Relaxed surfaces of YWMgO5 (Pbam)

Miller indices refer to the conventional cell with roughly a = 7.5 Å, b = 8.7 Å, c = 5.8 Å. A slab's termination, or an adsorbate's site, needn't be the most stable one. Unless it was free, the lattice is the bulk crystal's, which may come from another functional.

A (100) slab (8 Mg, 40 O, 8 W and 8 Y atoms), relaxed in r2SCAN:
64
Lattice="5.7645 0 0 0 8.5054 0 0 0 29.5596" pbc="T T F"
O 2.882 0.888 7.649
O 0 0.642 7.72
Mg 2.882 5.423 8.25
O 1.424 6.753 8.157
O 4.341 6.753 8.157
Y 0 2.717 8.443
W 1.592 8.445 8.804
W 4.173 8.445 8.804
O 1.493 4.196 8.862
O 4.272 4.196 8.862
Mg 2.882 2.944 9.68
O 1.382 1.617 9.838
O 4.382 1.617 9.838
Y 0 5.66 9.889
O 0 7.932 10.081
O 2.882 7.91 10.198
O 2.882 3.401 11.535
O 0 3.633 11.549
Y 0 1.233 11.71
O 1.447 5.86 11.707
O 4.318 5.86 11.707
Mg 2.882 7.324 12.043
W 1.582 4.302 12.72
W 4.182 4.302 12.72
O 1.462 8.496 12.893
O 4.302 8.496 12.893
Mg 2.882 1.233 13.662
O 1.424 2.698 13.702
O 4.34 2.698 13.702
O 0 4.946 13.904
O 2.882 5.202 13.951
Y 0 7.287 14.045
Y 0 3.034 15.515
O 2.882 0.949 15.609
O 0 0.694 15.656
Mg 2.882 5.486 15.898
O 1.424 6.951 15.857
O 4.34 6.951 15.857
O 1.462 4.244 16.667
O 4.302 4.244 16.667
W 1.582 0.049 16.84
W 4.182 0.049 16.84
Mg 2.882 3.071 17.517
Y 0 5.486 17.849
O 1.447 1.607 17.853
O 4.318 1.607 17.853
O 2.882 7.654 18.025
O 0 7.886 18.011
O 2.882 3.658 19.362
O 0 3.679 19.478
Y 0 1.408 19.671
O 1.382 5.87 19.722
O 4.382 5.87 19.722
Mg 2.882 7.197 19.88
O 1.493 8.449 20.698
O 4.272 8.449 20.698
W 1.592 4.192 20.756
W 4.173 4.192 20.756
Y 0 6.97 21.116
Mg 2.882 1.17 21.31
O 1.424 2.5 21.403
O 4.341 2.5 21.403
O 0 4.895 21.84
O 2.882 5.141 21.911
